Relaxed structures from a DFT study of the fcc Cu(111) / 2.7 O atoms per nm² / hcp Ru(0001) junction

They can include metastable forms and reference structures, such as a clean host or a free molecule. Learned potentials proposed many of the starting structures, and made any amorphous part.

One of the parted halves (Cu52O), relaxed in r2SCAN with the first 26 atoms held:
53
Lattice="9.2423 0 0 -4.6212 8.0041 0 0 0 33" pbc="T T F"
Cu 5.332 0.205 6.5
Cu 2.844 0.821 6.5
Cu 0.355 1.437 6.5
Cu 7.109 2.052 6.5
Cu 4.621 2.668 6.5
Cu 2.133 3.284 6.5
Cu -0.355 3.899 6.5
Cu 6.399 4.515 6.5
Cu 3.91 5.131 6.5
Cu 1.422 5.747 6.5
Cu -1.066 6.362 6.5
Cu -3.555 6.978 6.5
Cu 3.199 7.594 6.5
Cu 1.422 0.41 8.544
Cu 8.176 1.026 8.544
Cu 5.688 1.642 8.544
Cu 3.199 2.258 8.544
Cu 0.711 2.873 8.544
Cu -1.777 3.489 8.544
Cu 4.977 4.105 8.544
Cu 2.488 4.72 8.544
Cu 0 5.336 8.544
Cu -2.488 5.952 8.544
Cu 4.266 6.567 8.544
Cu 1.777 7.183 8.544
Cu -0.711 7.799 8.544
Cu 5.328 5.534 10.55
Cu -0.001 0.008 10.592
Cu 6.753 0.606 10.564
Cu 4.26 1.227 10.566
Cu 1.768 1.845 10.587
Cu -0.709 2.454 10.586
Cu 6.047 3.075 10.56
Cu 3.533 3.68 10.594
Cu 1.058 4.296 10.587
Cu -1.414 4.904 10.593
Cu 2.838 6.137 10.559
Cu 0.347 6.762 10.565
Cu -2.147 7.387 10.56
Cu 5.325 0.197 12.586
Cu 2.874 0.783 12.568
Cu 7.059 2.03 12.565
Cu 4.634 2.663 12.577
Cu 6.378 4.52 12.575
Cu 3.922 5.129 12.574
Cu 1.426 5.783 12.566
Cu -1.087 6.37 12.576
Cu -3.564 6.951 12.576
Cu 3.186 7.567 12.573
Cu 0.325 1.341 12.679
Cu 2.21 3.297 12.678
Cu -0.423 3.957 12.679
O 0.701 2.863 13.699

One of the parted halves (Cu11ORu60), relaxed in r2SCAN with the first 24 atoms held:
72
Lattice="9.2423 0 0 -4.6212 8.0041 0 0 0 33" pbc="T T F"
Ru 3.056 0.373 23.32
Ru 7.677 0.373 23.32
Ru 0.746 1.707 23.32
Ru 5.367 1.707 23.32
Ru -1.565 3.041 23.32
Ru 3.056 3.041 23.32
Ru 0.746 4.375 23.32
Ru 5.367 4.375 23.32
Ru -1.565 5.709 23.32
Ru 3.056 5.709 23.32
Ru -3.876 7.043 23.32
Ru 0.746 7.043 23.32
Ru -0.025 0.373 25.466
Ru 4.597 0.373 25.466
Ru 2.286 1.707 25.466
Ru 6.907 1.707 25.466
Ru -0.025 3.041 25.466
Ru 4.597 3.041 25.466
Ru -2.335 4.375 25.466
Ru 2.286 4.375 25.466
Ru -0.025 5.709 25.466
Ru 4.597 5.709 25.466
Ru -2.335 7.043 25.466
Ru 2.286 7.043 25.466
Cu 7.491 0.427 14.809
Cu 3.202 0.506 14.811
Cu 5.369 1.706 14.82
Cu 0.793 1.896 14.81
Cu -1.547 3.013 14.791
Cu 3.075 3.067 14.792
Cu 5.414 4.186 14.81
Cu 0.748 4.375 14.819
Cu -1.42 5.574 14.81
Cu 2.871 5.653 14.809
Cu 0.718 7.042 14.792
O -3.869 7.043 15.601
Ru -0.036 0.4 16.842
Ru 4.585 5.681 16.841
Ru -2.295 7.042 16.843
Ru 2.304 1.73 16.923
Ru 6.921 1.715 16.949
Ru -0.031 3.037 16.949
Ru 4.591 3.044 16.949
Ru -2.317 4.351 16.923
Ru 2.299 4.366 16.949
Ru 2.263 7.042 16.921
Ru 4.605 0.362 16.95
Ru -0.016 5.719 16.95
Ru 3.05 0.361 18.993
Ru 7.697 0.37 18.994
Ru 0.745 1.691 18.992
Ru 5.372 1.707 19.015
Ru -1.558 3.037 19.034
Ru 3.063 3.044 19.034
Ru 0.751 4.374 19.015
Ru 5.366 4.39 18.992
Ru -1.571 5.72 18.993
Ru 3.076 5.711 18.994
Ru -3.872 7.042 19.036
Ru 0.746 7.042 19.033
Ru -0.02 0.373 21.177
Ru 4.598 0.372 21.171
Ru 2.292 1.708 21.184
Ru 6.915 1.703 21.17
Ru -0.018 3.037 21.171
Ru 4.603 3.044 21.171
Ru -2.329 4.373 21.184
Ru 2.294 4.378 21.17
Ru -0.024 5.709 21.171
Ru 4.601 5.708 21.177
Ru -2.329 7.043 21.176
Ru 2.289 7.043 21.184

One of the parted halves (Cu11Ru60), relaxed in r2SCAN with the first 24 atoms held:
71
Lattice="9.2423 0 0 -4.6212 8.0041 0 0 0 33" pbc="T T F"
Ru 3.056 0.373 23.32
Ru 7.677 0.373 23.32
Ru 0.746 1.707 23.32
Ru 5.367 1.707 23.32
Ru -1.565 3.041 23.32
Ru 3.056 3.041 23.32
Ru 0.746 4.375 23.32
Ru 5.367 4.375 23.32
Ru -1.565 5.709 23.32
Ru 3.056 5.709 23.32
Ru -3.876 7.043 23.32
Ru 0.746 7.043 23.32
Ru -0.025 0.373 25.466
Ru 4.597 0.373 25.466
Ru 2.286 1.707 25.466
Ru 6.907 1.707 25.466
Ru -0.025 3.041 25.466
Ru 4.597 3.041 25.466
Ru -2.335 4.375 25.466
Ru 2.286 4.375 25.466
Ru -0.025 5.709 25.466
Ru 4.597 5.709 25.466
Ru -2.335 7.043 25.466
Ru 2.286 7.043 25.466
Cu 3.138 0.421 14.84
Cu 7.6 0.416 14.837
Cu 5.368 1.704 14.811
Cu 0.748 1.797 14.838
Cu -1.56 3.033 14.816
Cu 3.062 3.048 14.816
Cu 5.367 4.283 14.838
Cu 0.747 4.376 14.81
Cu -1.486 5.663 14.838
Cu 2.977 5.664 14.838
Cu 0.739 7.044 14.816
Ru -0.01 0.352 16.903
Ru 4.607 0.372 16.942
Ru 2.282 1.696 16.92
Ru 6.908 1.714 16.941
Ru -0.023 3.047 16.941
Ru 4.596 3.035 16.941
Ru -2.34 4.388 16.92
Ru 2.286 4.367 16.941
Ru -0.013 5.71 16.941
Ru 4.611 5.73 16.902
Ru -2.353 7.043 16.905
Ru 2.302 7.044 16.919
Ru 3.056 0.369 19.003
Ru 7.686 0.372 19.001
Ru 0.747 1.701 19.002
Ru 5.37 1.708 19.013
Ru -1.563 3.044 19.014
Ru 3.058 3.038 19.014
Ru 0.749 4.375 19.013
Ru 5.367 4.381 19.001
Ru -1.566 5.713 19.001
Ru 3.065 5.71 19.001
Ru -3.873 7.043 18.998
Ru 0.752 7.043 19.015
Ru -0.021 0.373 21.171
Ru 4.601 0.372 21.174
Ru 2.289 1.706 21.169
Ru 6.911 1.708 21.174
Ru -0.022 3.041 21.174
Ru 4.598 3.041 21.175
Ru -2.332 4.377 21.169
Ru 2.291 4.374 21.174
Ru -0.021 5.71 21.174
Ru 4.6 5.709 21.17
Ru -2.331 7.042 21.171
Ru 2.292 7.043 21.168
